Relaxed structures from a DFT study of these cases:
- an In vacancy with added H near the interface of amorphous Al2O3 on bixbyite In2O3(001)
- an In vacancy near the interface of amorphous Al2O3 on bixbyite In2O3(001)

They can include metastable forms and reference structures, such as a clean host or a free molecule. Learned potentials proposed many of the starting structures, and made any amorphous part.

A periodic cell (Al44HIn47O138, charge -2), relaxed in r2SCAN:
230
Lattice="10.1571 0 0 0 10.1571 0 0 0 26.5713" pbc="T T T"
O 6.55 4.003 0.119
O 1.943 4.493 0.169
O 3.874 9.406 0.32
In 2.648 7.71 0.915
In 0.097 4.924 1.031
In 7.879 2.66 1.14
In 7.598 7.71 1.141
In 0.207 9.788 1.069
In 2.712 2.79 1.185
In 5.313 5.392 1.19
In 5.266 0.525 1.255
O 9.314 1.21 2.091
O 1.196 6.406 2.103
O 6.309 9.064 2.121
O 4.206 3.994 2.201
O 3.997 6.757 2.289
O 9.074 8.629 2.447
O 1.727 9.127 2.39
O 3.652 1.317 2.521
O 8.757 4.12 2.462
O 6.768 6.291 2.489
O 6.5 1.703 2.618
O 1.373 3.616 2.629
In 7.834 0.099 3.334
In 2.661 5.219 3.301
In 0.497 7.736 3.64
In 9.994 2.662 3.681
In 5.514 7.725 3.657
In 4.926 2.662 3.757
In 2.671 0.132 3.982
In 7.798 5.211 4.043
O 4.008 8.702 4.734
O 1.371 1.692 4.807
O 6.462 3.659 4.814
O 1.746 6.351 4.845
O 9.109 6.802 4.751
O 6.791 9.17 4.833
O 8.761 1.258 4.866
O 3.678 4.126 4.87
O 4.119 1.309 5.249
O 9.222 4.022 5.226
O 6.327 6.424 5.208
O 1.259 9.1 5.188
In 0.182 0.493 6.239
In 2.718 2.693 6.218
In 7.809 2.702 6.249
In 5.244 4.888 6.243
In 0.172 5.578 6.21
In 2.683 7.766 6.222
In 7.772 7.781 6.202
In 5.249 9.96 6.22
O 1.3 4.041 7.13
O 6.372 1.361 7.169
O 4.111 6.43 7.179
O 9.197 9.124 7.162
O 8.733 6.343 7.462
O 3.656 9.207 7.528
O 1.769 1.251 7.551
O 4.082 3.641 7.621
O 6.839 4.136 7.559
O 1.347 6.807 7.618
O 6.425 8.751 7.612
O 9.17 1.762 7.656
In 7.783 0.182 8.418
In 2.702 5.226 8.45
In 0.61 2.699 8.767
In 5.6 2.721 8.808
In 4.851 7.804 8.766
In 9.963 7.762 8.781
In 2.708 0.167 9.137
In 7.762 5.332 9.088
O 6.383 6.857 9.829
O 6.857 1.343 9.938
O 4.058 1.732 9.941
O 9.191 3.728 9.852
O 1.875 3.978 9.865
O 1.354 8.754 9.858
O 8.753 9.265 9.929
O 3.648 6.385 9.956
O 9.127 6.485 10.222
O 6.418 4.096 10.301
O 4.093 9.146 10.329
O 1.286 1.343 10.35
H 9.703 4.343 10.418
In 5.217 0.534 11.332
In 7.827 2.767 11.344
In 5.277 5.639 11.298
In 2.648 7.782 11.316
In 7.791 7.767 11.267
In 0.141 10.001 11.295
In 2.662 2.732 11.374
O 4.203 4.058 12.199
O 6.334 9.138 12.197
O 9.226 1.364 12.356
O 1.332 6.491 12.4
O 6.447 1.797 12.626
O 6.843 6.377 12.604
O 9.118 8.768 12.645
O 1.694 9.265 12.64
O 8.718 4.013 12.747
O 4.081 6.899 12.684
O 3.692 1.304 12.845
O 1.683 3.471 13.088
In 7.727 0.148 13.4
In 2.728 5.289 13.391
In 4.959 2.791 13.805
In 0.428 7.726 13.766
In 10.054 2.805 13.876
In 5.543 7.792 13.891
In 7.956 5.317 14.137
In 2.55 0.119 14.248
O 4.141 4.541 14.897
O 8.97 6.989 14.906
O 6.98 9.015 14.862
O 6.737 3.62 15.034
O 4.155 9.115 15.004
O 1.06 1.411 15.132
O 8.678 1.124 15.204
O 5.797 1.34 15.204
O 2.126 6.274 15.292
O 6.262 6.292 15.281
O 9.379 4.144 15.431
O 1.12 8.9 15.445
Al 7.285 2.067 15.757
Al 7.943 8.043 15.901
Al 4.765 0.241 16.053
Al 10.113 0.181 16.084
Al 5.848 4.775 16.055
Al 3.109 5.017 16.317
O 3.352 1.248 16.353
O 1.69 3.916 16.466
Al 1.704 7.395 16.63
Al 1.881 2.112 16.749
Al 0.122 4.808 16.755
O 9.104 9.039 16.897
O 4.627 4.106 17.194
O 7.385 4.907 17.329
O 0.202 6.529 17.274
O 6.999 7.686 17.362
O 7.351 2.108 17.543
O 5.623 10.03 17.523
O 0.58 1.098 17.553
O 3.065 6.288 17.615
O 1.421 8.583 18.002
Al 7.984 3.572 18.348
Al 7.382 6.319 18.338
Al 9.818 8.103 18.305
O 9.778 3.997 18.377
Al 5.841 8.49 18.453
O 2.391 2.792 18.558
Al 4.115 3.213 18.591
Al 6.545 0.896 18.689
O 4.185 8.253 18.981
O 5.887 6.477 19.231
Al 0.71 0.69 19.273
Al 3.837 6.421 19.288
Al 2.559 8.747 19.301
O 5.004 1.833 19.401
O 8.711 6.946 19.395
Al 1.06 3.577 19.471
O 6.806 9.442 19.568
O 9.709 9.491 19.625
O 6.907 3.912 19.7
O 4.179 4.561 19.727
O 2.406 0.268 19.799
O 7.701 1.441 20.056
O 2.194 7.247 20.128
O 0.251 2.156 20.206
O 1.784 4.7 20.641
Al 5.884 5.253 20.59
Al 8.2 9.849 20.65
Al 3.92 0.996 20.765
Al 6.473 2.553 20.9
O 4.368 6.327 21.214
Al 8.473 6.805 21.198
Al 1.54 6.299 21.441
O 3.08 2.412 21.539
Al 3.603 4.21 21.487
Al 9.267 2.263 21.607
O 5.536 1.195 21.737
O 7.236 5.7 21.683
O 5.423 3.91 21.784
O 7.828 8.383 21.782
O 3.725 9.47 21.777
O 9.975 6.164 21.93
O 9.126 0.526 22.04
O 7.755 2.969 22.089
Al 3.981 7.71 22.213
O 0.181 3.372 22.566
O 2.338 7.29 22.752
O 1.457 0.916 22.939
Al 1.868 2.789 22.9
Al 6.887 4.218 23.067
O 2.779 4.455 23.066
Al 2.913 10.133 23.186
Al 9.923 4.967 23.345
Al 6.909 8.288 23.342
Al 10.132 0.037 23.397
Al 5.703 1.168 23.478
O 5.19 7.745 23.523
O 0.09 8.526 23.924
O 6.873 10.006 23.992
O 4.082 0.891 24.121
O 8.399 4.68 24.116
O 6.089 5.381 24.143
O 6.146 2.711 24.162
O 7.929 7.362 24.414
O 0.859 5.82 24.479
Al 1.73 7.624 24.48
O 2.494 9.277 24.615
O 1.683 2.979 24.674
O 9.47 1 24.788
Al 4.832 6.349 24.901
Al 2.402 4.755 25.006
Al 7.472 5.776 25.241
O 3.128 6.76 25.346
Al 7.9 0.321 25.386
Al 9.431 7.748 25.379
O 4.195 4.581 25.531
Al 0.451 2.167 25.605
Al 5.317 3.214 25.628
Al 3.212 0.408 25.739
O 6.039 6.73 26.27
O 0.87 8.019 26.285
O 8.596 9.115 26.302
O 4.226 1.947 26.427
O 1.577 1.074 26.547
O 6.92 1.16 26.515
O 9.575 3.171 26.549
O 8.79 6.31 26.507

A periodic cell (Al44HIn47O138, charge -2), relaxed in r2SCAN:
230
Lattice="10.1571 0 0 0 10.1571 0 0 0 26.5713" pbc="T T T"
O 6.498 4.024 0.112
O 1.935 4.494 0.201
O 3.87 9.444 0.336
In 2.654 7.742 0.942
In 7.867 2.681 1.127
In 0.086 4.939 1.068
In 0.203 9.816 1.07
In 2.7 2.795 1.22
In 5.337 5.424 1.248
In 7.602 7.739 1.153
In 5.269 0.554 1.262
O 9.306 1.233 2.075
O 1.197 6.427 2.118
O 6.304 9.085 2.128
O 4.196 4.019 2.209
O 4.001 6.782 2.317
O 1.72 9.156 2.397
O 3.647 1.335 2.533
O 8.734 4.132 2.463
O 6.784 6.324 2.511
O 9.074 8.652 2.456
O 6.492 1.73 2.616
O 1.355 3.638 2.649
In 7.824 0.118 3.34
In 2.654 5.237 3.326
In 9.977 2.669 3.694
In 0.486 7.755 3.656
In 5.516 7.752 3.683
In 4.914 2.677 3.777
In 2.663 0.15 4
In 7.791 5.22 4.064
O 1.358 1.702 4.817
O 6.453 3.672 4.818
O 9.1 6.812 4.77
O 3.998 8.718 4.751
O 6.788 9.18 4.848
O 8.748 1.271 4.852
O 3.662 4.135 4.885
O 1.733 6.369 4.862
O 9.212 4.035 5.234
O 6.317 6.434 5.222
O 1.252 9.112 5.198
O 4.1 1.323 5.263
In 2.687 2.701 6.247
In 0.159 5.591 6.231
In 2.672 7.779 6.242
In 7.761 7.769 6.232
In 5.233 9.97 6.231
In 0.172 0.493 6.25
In 7.798 2.717 6.268
In 5.233 4.898 6.262
O 1.273 4.055 7.149
O 6.349 1.373 7.167
O 4.099 6.442 7.194
O 9.196 9.098 7.177
O 8.73 6.335 7.505
O 3.645 9.218 7.547
O 1.734 1.279 7.586
O 9.154 1.712 7.601
O 4.058 3.651 7.628
O 6.807 4.149 7.565
O 1.34 6.823 7.64
O 6.412 8.755 7.621
In 7.777 0.183 8.397
In 2.684 5.231 8.457
In 5.579 2.728 8.8
In 0.519 2.755 8.821
In 4.853 7.803 8.779
In 9.948 7.756 8.809
In 2.682 0.186 9.144
In 7.844 5.246 9.149
O 9.001 3.556 9.715
O 6.392 6.844 9.841
O 6.777 1.269 9.922
O 1.881 3.987 9.873
O 1.337 8.763 9.886
O 8.745 9.301 9.949
O 4.033 1.741 9.95
O 3.636 6.392 9.969
O 6.363 4.075 10.331
O 9.128 6.51 10.294
O 4.074 9.148 10.341
O 1.268 1.356 10.383
In 7.855 2.702 11.204
In 5.205 0.537 11.319
In 5.27 5.64 11.286
In 2.634 7.779 11.317
In 7.767 7.801 11.258
In 0.136 10.021 11.309
In 2.655 2.749 11.36
H 9.399 4.723 12.009
O 4.182 4.076 12.218
O 6.321 9.155 12.226
O 9.231 1.434 12.41
O 1.306 6.493 12.434
O 6.5 1.848 12.604
O 8.837 4.187 12.603
O 6.852 6.377 12.623
O 4.077 6.905 12.69
O 9.105 8.816 12.665
O 1.69 9.271 12.666
O 3.711 1.307 12.853
O 1.671 3.49 13.084
In 7.712 0.175 13.415
In 2.734 5.302 13.403
In 4.975 2.798 13.773
In 0.429 7.767 13.78
In 10.11 2.754 13.904
In 5.546 7.798 13.892
In 7.941 5.379 14.172
In 2.588 0.11 14.258
O 4.162 4.534 14.907
O 8.968 7.03 14.918
O 6.976 9.038 14.887
O 6.78 3.632 14.999
O 4.18 9.1 15.008
O 1.086 1.383 15.144
O 8.704 1.147 15.221
O 5.813 1.348 15.187
O 9.406 4.183 15.324
O 2.136 6.253 15.311
O 6.249 6.295 15.292
O 1.148 8.885 15.485
Al 7.292 2.069 15.759
Al 7.949 8.08 15.927
Al 4.804 0.224 16.049
Al 5.835 4.763 16.035
Al 10.143 0.162 16.105
O 3.381 1.225 16.328
Al 3.111 4.997 16.325
O 1.687 3.887 16.448
Al 0.122 4.795 16.711
Al 1.713 7.368 16.663
Al 1.918 2.083 16.761
O 9.12 9.045 16.92
O 4.64 4.079 17.187
O 7.389 4.898 17.312
O 0.191 6.505 17.258
O 7.019 7.686 17.379
O 7.333 2.101 17.542
O 5.638 10.01 17.532
O 0.614 1.067 17.56
O 3.06 6.261 17.632
O 1.42 8.524 18.065
Al 7.969 3.562 18.343
O 9.761 3.947 18.299
Al 7.396 6.304 18.34
Al 9.817 8.076 18.328
O 2.414 2.752 18.526
Al 5.839 8.461 18.483
Al 4.129 3.2 18.587
Al 6.547 0.88 18.702
O 4.172 8.239 18.992
O 5.907 6.485 19.236
Al 0.711 0.657 19.282
Al 3.814 6.41 19.316
O 5.009 1.827 19.412
Al 1.041 3.542 19.392
O 8.729 6.916 19.406
Al 2.547 8.703 19.381
O 6.795 9.437 19.594
O 9.699 9.472 19.634
O 6.909 3.915 19.701
O 4.196 4.561 19.709
O 2.399 0.246 19.824
O 7.707 1.442 20.063
O 0.241 2.139 20.177
O 2.24 7.2 20.232
O 1.763 4.673 20.492
Al 5.902 5.274 20.611
Al 8.201 9.825 20.668
Al 3.92 0.979 20.782
Al 6.454 2.555 20.902
O 4.409 6.336 21.222
Al 8.528 6.777 21.222
Al 3.599 4.183 21.419
Al 9.222 2.251 21.56
O 3.084 2.414 21.555
Al 1.646 6.144 21.57
O 5.531 1.197 21.744
O 7.271 5.681 21.694
O 5.405 3.918 21.785
O 7.852 8.357 21.792
O 3.725 9.486 21.793
O 9.125 0.522 22.037
O 10.025 6.133 21.964
O 7.725 2.954 22.096
Al 3.985 7.721 22.218
O 0.12 3.366 22.528
Al 1.802 2.824 22.832
O 2.571 4.631 22.835
O 2.368 7.327 22.816
O 1.454 0.943 22.945
Al 6.893 4.215 23.085
Al 2.911 10.154 23.204
Al 10.13 0.059 23.404
Al 9.918 4.958 23.37
Al 6.92 8.283 23.351
Al 5.714 1.173 23.485
O 5.195 7.755 23.53
O 0.089 8.552 23.942
O 6.888 10.011 23.989
O 4.093 0.906 24.131
O 8.398 4.67 24.143
O 6.098 5.396 24.145
O 6.144 2.721 24.166
O 7.934 7.361 24.429
O 0.828 5.853 24.526
Al 1.735 7.675 24.512
O 1.661 3.08 24.608
O 2.483 9.325 24.645
O 9.475 1.033 24.791
Al 4.816 6.35 24.895
Al 2.338 4.825 25.063
Al 7.465 5.781 25.26
Al 7.909 0.338 25.388
O 4.126 4.574 25.362
O 3.115 6.788 25.402
Al 9.434 7.752 25.391
Al 0.458 2.224 25.584
Al 5.272 3.247 25.599
Al 3.217 0.447 25.752
O 6.013 6.724 26.279
O 0.866 8.051 26.306
O 8.596 9.129 26.304
O 4.216 1.984 26.433
O 1.584 1.139 26.529
O 6.923 1.171 26.514
O 9.571 3.21 26.54
O 8.779 6.324 26.531

A periodic cell (Al44HIn47O138, charge -2), relaxed in r2SCAN:
230
Lattice="10.1571 0 0 0 10.1571 0 0 0 26.5713" pbc="T T T"
O 6.55 4.005 0.126
O 1.943 4.504 0.175
O 3.87 9.407 0.324
In 2.645 7.711 0.929
In 0.096 4.926 1.04
In 7.878 2.66 1.147
In 7.6 7.709 1.149
In 0.207 9.787 1.078
In 2.712 2.795 1.188
In 5.314 5.394 1.199
In 5.264 0.525 1.259
O 9.311 1.206 2.083
O 1.19 6.408 2.12
O 6.31 9.063 2.125
O 4.203 3.997 2.209
O 3.998 6.758 2.297
O 1.725 9.126 2.401
O 3.649 1.317 2.522
O 8.758 4.121 2.47
O 6.772 6.291 2.501
O 9.075 8.619 2.463
O 6.496 1.701 2.618
O 1.37 3.619 2.631
In 7.831 0.097 3.338
In 2.659 5.218 3.313
In 9.993 2.662 3.684
In 0.496 7.736 3.663
In 5.524 7.724 3.667
In 4.919 2.659 3.762
In 2.673 0.134 3.987
In 7.801 5.205 4.055
O 4.015 8.7 4.737
O 8.761 1.262 4.846
O 1.373 1.695 4.808
O 6.463 3.655 4.803
O 9.115 6.793 4.804
O 6.799 9.16 4.845
O 3.67 4.122 4.88
O 1.749 6.352 4.862
O 9.225 4.027 5.242
O 6.338 6.42 5.223
O 1.271 9.1 5.201
O 4.111 1.308 5.255
In 0.191 0.499 6.237
In 2.704 2.69 6.242
In 5.242 4.878 6.242
In 0.179 5.574 6.239
In 2.704 7.765 6.23
In 7.769 7.76 6.233
In 5.249 9.96 6.219
In 7.809 2.694 6.251
O 9.207 9.107 7.149
O 6.362 1.359 7.164
O 1.298 4.049 7.155
O 4.131 6.431 7.193
O 6.823 4.137 7.531
O 3.67 9.205 7.538
O 1.751 1.275 7.577
O 9.17 1.703 7.601
O 4.082 3.635 7.625
O 8.768 6.366 7.582
O 1.373 6.81 7.635
O 6.435 8.751 7.619
In 7.79 0.187 8.409
In 2.731 5.215 8.46
In 10.007 7.812 8.738
In 5.606 2.711 8.805
In 0.53 2.758 8.825
In 4.9 7.796 8.775
In 2.716 0.195 9.131
In 7.828 5.201 9.114
O 9.006 3.579 9.691
O 6.506 6.835 9.818
O 6.827 1.285 9.934
O 4.045 1.749 9.945
O 1.882 4.01 9.885
O 1.365 8.764 9.867
O 8.755 9.197 9.913
O 3.703 6.398 9.961
O 6.363 4.084 10.308
O 4.115 9.154 10.321
O 1.281 1.35 10.363
O 9.265 6.478 10.355
H 9.913 6.042 10.944
In 5.222 0.569 11.325
In 7.9 2.784 11.288
In 5.296 5.634 11.3
In 2.683 7.807 11.313
In 7.736 7.831 11.295
In 0.147 10.007 11.303
In 2.649 2.749 11.374
O 4.189 4.08 12.21
O 6.306 9.168 12.226
O 1.292 6.498 12.342
O 9.241 1.365 12.372
O 6.477 1.84 12.599
O 6.842 6.401 12.604
O 9.111 8.778 12.64
O 1.703 9.259 12.65
O 4.07 6.909 12.695
O 3.699 1.322 12.849
O 8.715 4.038 12.759
O 1.683 3.486 13.102
In 7.716 0.19 13.412
In 2.715 5.302 13.376
In 4.979 2.814 13.785
In 0.435 7.738 13.768
In 10.048 2.826 13.878
In 5.528 7.81 13.91
In 2.551 0.145 14.249
In 7.951 5.327 14.151
O 4.142 4.571 14.897
O 8.973 7.003 14.902
O 6.985 9.028 14.859
O 6.726 3.636 15.04
O 4.15 9.133 15.013
O 1.058 1.427 15.134
O 8.676 1.143 15.214
O 5.807 1.348 15.187
O 2.104 6.296 15.269
O 6.262 6.307 15.281
O 9.365 4.149 15.448
O 1.117 8.918 15.444
Al 7.285 2.088 15.763
Al 7.947 8.059 15.901
Al 10.111 0.199 16.087
Al 4.767 0.265 16.052
Al 5.83 4.792 16.054
Al 3.099 5.033 16.307
O 3.356 1.274 16.352
O 1.683 3.935 16.465
Al 1.697 7.413 16.626
Al 1.88 2.13 16.751
Al 0.114 4.821 16.764
O 9.104 9.054 16.898
O 4.615 4.12 17.195
O 7.377 4.924 17.331
O 0.199 6.544 17.274
O 6.997 7.703 17.36
O 7.343 2.126 17.548
O 5.622 10.05 17.521
O 0.58 1.113 17.555
O 3.061 6.311 17.597
O 1.417 8.599 18
Al 7.376 6.336 18.338
Al 9.815 8.118 18.308
Al 7.977 3.59 18.351
O 9.772 4.013 18.385
Al 5.838 8.507 18.45
O 2.384 2.808 18.558
Al 4.108 3.227 18.593
Al 6.541 0.912 18.694
O 4.18 8.267 18.973
O 5.88 6.492 19.229
Al 0.706 0.704 19.276
Al 3.833 6.436 19.282
Al 2.556 8.761 19.3
O 4.998 1.847 19.404
O 8.707 6.96 19.396
Al 1.055 3.589 19.477
O 6.801 9.456 19.568
O 9.705 9.504 19.627
O 6.9 3.925 19.702
O 4.171 4.578 19.726
O 2.402 0.281 19.801
O 7.696 1.454 20.059
O 2.19 7.256 20.12
O 0.246 2.168 20.21
O 1.78 4.713 20.646
Al 5.878 5.268 20.591
Al 8.195 9.862 20.654
Al 3.917 1.008 20.77
Al 6.469 2.567 20.904
O 4.364 6.342 21.214
Al 8.468 6.817 21.2
Al 1.535 6.315 21.438
O 3.075 2.424 21.541
Al 3.597 4.224 21.49
Al 9.266 2.274 21.613
O 5.532 1.208 21.741
O 7.231 5.714 21.684
O 5.418 3.924 21.784
O 7.825 8.395 21.784
O 3.722 9.481 21.779
O 9.971 6.176 21.93
O 9.124 0.537 22.043
O 7.753 2.983 22.09
Al 3.98 7.721 22.218
O 0.181 3.384 22.569
O 2.333 7.302 22.75
O 1.455 0.925 22.944
Al 1.867 2.799 22.908
Al 6.884 4.23 23.07
O 2.78 4.463 23.073
Al 2.911 10.141 23.19
Al 9.921 4.979 23.347
Al 6.907 8.296 23.347
Al 10.129 0.046 23.401
Al 5.702 1.177 23.482
O 5.189 7.754 23.527
O 0.089 8.536 23.93
O 6.873 10.014 23.994
O 4.08 0.898 24.124
O 8.398 4.691 24.116
O 6.088 5.39 24.147
O 6.143 2.721 24.164
O 7.928 7.371 24.419
O 0.856 5.832 24.48
Al 1.729 7.63 24.482
O 2.495 9.281 24.617
O 1.679 2.99 24.681
O 9.467 1.007 24.793
Al 4.832 6.354 24.908
Al 2.403 4.766 25.012
Al 7.471 5.784 25.245
O 3.125 6.761 25.342
Al 7.899 0.325 25.392
Al 9.431 7.753 25.385
O 4.197 4.585 25.541
Al 0.449 2.172 25.612
Al 5.317 3.217 25.635
Al 3.209 0.411 25.744
O 6.039 6.733 26.277
O 0.871 8.023 26.292
O 8.596 9.119 26.311
O 4.224 1.95 26.431
O 6.914 1.165 26.514
O 8.79 6.315 26.511
O 1.576 1.078 26.55
O 9.572 3.178 26.554

A periodic cell (Al44HIn47O138, charge -2), relaxed in r2SCAN:
230
Lattice="10.1571 0 0 0 10.1571 0 0 0 26.5713" pbc="T T T"
O 6.49 4.021 0.107
O 1.926 4.485 0.193
O 3.862 9.439 0.329
In 2.646 7.737 0.936
In 7.859 2.677 1.12
In 0.077 4.934 1.059
In 7.591 7.734 1.145
In 0.195 9.812 1.06
In 2.69 2.788 1.212
In 5.328 5.418 1.244
In 5.261 0.549 1.254
O 9.297 1.227 2.061
O 1.19 6.421 2.104
O 6.293 9.078 2.119
O 4.186 4.012 2.2
O 3.991 6.775 2.311
O 9.064 8.649 2.444
O 1.71 9.149 2.387
O 3.637 1.327 2.524
O 8.725 4.127 2.451
O 6.774 6.319 2.503
O 6.481 1.722 2.606
O 1.345 3.63 2.639
In 7.812 0.109 3.328
In 2.645 5.227 3.316
In 0.471 7.745 3.641
In 9.968 2.66 3.68
In 5.504 7.744 3.674
In 4.902 2.667 3.767
In 2.653 0.141 3.988
In 7.779 5.212 4.053
O 9.085 6.804 4.749
O 3.985 8.71 4.74
O 8.737 1.261 4.833
O 1.349 1.692 4.806
O 6.442 3.664 4.8
O 1.717 6.356 4.845
O 6.775 9.171 4.836
O 3.649 4.122 4.874
O 9.202 4.022 5.215
O 6.299 6.424 5.21
O 1.238 9.101 5.182
O 4.088 1.313 5.254
In 0.16 0.482 6.23
In 2.676 2.689 6.242
In 7.787 2.706 6.248
In 5.221 4.884 6.25
In 0.147 5.574 6.211
In 2.654 7.766 6.219
In 7.742 7.757 6.219
In 5.222 9.962 6.22
O 6.336 1.365 7.15
O 1.26 4.04 7.14
O 4.071 6.424 7.168
O 9.18 9.088 7.159
O 6.797 4.133 7.539
O 8.714 6.311 7.466
O 3.622 9.207 7.532
O 1.721 1.261 7.58
O 9.147 1.695 7.569
O 4.049 3.638 7.618
O 1.328 6.811 7.619
O 6.396 8.751 7.612
In 7.766 0.194 8.385
In 2.663 5.209 8.449
In 4.811 7.785 8.735
In 0.511 2.727 8.815
In 5.574 2.72 8.793
In 9.935 7.756 8.76
In 2.67 0.171 9.137
In 7.857 5.201 9.12
O 8.971 3.493 9.666
O 6.338 6.789 9.755
O 6.773 1.275 9.914
O 4.008 1.726 9.931
O 1.882 3.946 9.861
O 1.34 8.727 9.88
O 8.718 9.297 9.933
O 3.615 6.376 9.954
O 9.084 6.533 10.22
O 6.358 4.063 10.304
O 4.083 9.132 10.335
O 1.244 1.318 10.396
In 7.61 7.804 11.116
In 7.874 2.728 11.243
In 5.2 0.547 11.284
In 5.251 5.597 11.253
In 2.66 7.768 11.323
In 0.145 9.934 11.301
In 2.626 2.713 11.367
H 9.768 7.404 11.8
O 4.173 4.04 12.201
O 6.369 9.18 12.213
O 9.399 8.155 12.335
O 1.372 6.445 12.417
O 9.17 1.129 12.465
O 6.418 1.868 12.555
O 6.831 6.364 12.561
O 4.093 6.885 12.683
O 1.687 9.223 12.717
O 8.685 3.862 12.794
O 3.723 1.296 12.86
O 1.683 3.408 13.129
In 2.749 5.23 13.369
In 7.518 0.307 13.521
In 4.972 2.81 13.794
In 10.053 2.726 13.905
In 5.577 7.751 13.866
In 0.63 7.61 13.951
In 7.988 5.304 14.068
In 2.599 0.123 14.255
O 7.086 8.931 14.802
O 4.155 4.582 14.895
O 9.039 6.933 14.914
O 6.711 3.619 15.047
O 4.234 9.118 14.983
O 5.945 1.264 15.133
O 1.089 1.371 15.152
O 8.713 1.137 15.275
O 2.102 6.297 15.304
O 6.345 6.301 15.279
O 9.349 4.095 15.445
O 1.204 8.894 15.552
Al 7.344 2.123 15.798
Al 7.98 7.966 15.904
Al 4.834 0.247 16.026
Al 10.144 0.151 16.118
Al 5.881 4.803 16.071
O 3.441 1.304 16.269
Al 3.116 5.014 16.316
O 1.697 3.91 16.455
Al 1.927 2.093 16.738
Al 0.111 4.786 16.745
Al 1.739 7.368 16.736
O 9.132 8.992 16.901
O 4.64 4.116 17.183
O 7.382 4.917 17.35
O 0.213 6.497 17.3
O 7.009 7.688 17.377
O 5.638 10.037 17.524
O 0.639 1.059 17.563
O 7.329 2.126 17.573
O 3.08 6.288 17.62
O 1.42 8.528 18.119
O 9.765 3.955 18.345
Al 9.814 8.075 18.343
Al 7.977 3.582 18.372
Al 7.385 6.325 18.369
O 2.424 2.753 18.519
Al 5.838 8.489 18.468
Al 4.135 3.218 18.58
Al 6.546 0.898 18.712
O 4.177 8.254 18.993
Al 0.717 0.65 19.284
Al 3.839 6.42 19.323
O 5.894 6.491 19.253
O 5.01 1.842 19.414
Al 1.053 3.531 19.406
O 8.722 6.927 19.422
Al 2.559 8.707 19.423
O 6.792 9.45 19.589
O 9.688 9.48 19.635
O 6.908 3.923 19.723
O 4.197 4.569 19.711
O 2.406 0.255 19.837
O 7.709 1.45 20.077
O 0.251 2.128 20.185
O 2.265 7.189 20.247
O 1.773 4.665 20.503
Al 5.903 5.276 20.63
Al 8.195 9.828 20.672
Al 3.92 0.989 20.784
Al 6.45 2.56 20.913
O 4.417 6.331 21.242
Al 8.528 6.781 21.237
Al 3.595 4.187 21.422
Al 9.215 2.246 21.557
O 3.083 2.418 21.559
Al 1.651 6.135 21.584
O 5.527 1.195 21.744
O 7.273 5.683 21.708
O 5.4 3.916 21.793
O 7.841 8.36 21.793
O 3.722 9.479 21.79
O 9.119 0.519 22.041
O 10.026 6.13 21.966
O 7.721 2.951 22.108
Al 3.982 7.716 22.227
O 0.114 3.365 22.524
Al 1.794 2.82 22.829
O 2.565 4.636 22.84
O 2.364 7.327 22.823
O 1.45 0.939 22.938
Al 6.889 4.209 23.095
Al 2.904 10.148 23.2
Al 10.127 0.055 23.404
Al 9.912 4.953 23.371
Al 6.912 8.282 23.354
Al 5.708 1.169 23.486
O 5.189 7.756 23.54
O 0.08 8.547 23.937
O 6.882 10.01 23.987
O 4.086 0.9 24.126
O 8.392 4.666 24.148
O 6.091 5.393 24.147
O 6.136 2.718 24.167
O 7.928 7.355 24.425
O 0.82 5.85 24.526
Al 1.726 7.674 24.515
O 1.655 3.075 24.602
O 2.471 9.325 24.642
O 9.471 1.029 24.789
Al 4.809 6.349 24.897
Al 2.331 4.82 25.058
Al 7.457 5.777 25.261
Al 7.905 0.335 25.384
O 4.119 4.572 25.362
O 3.109 6.787 25.404
Al 9.426 7.747 25.387
Al 0.453 2.222 25.58
Al 5.263 3.245 25.599
Al 3.209 0.445 25.748
O 6.007 6.722 26.279
O 0.858 8.048 26.3
O 8.587 9.124 26.297
O 4.208 1.98 26.427
O 1.577 1.136 26.524
O 6.914 1.168 26.506
O 9.561 3.207 26.531
O 8.772 6.321 26.527
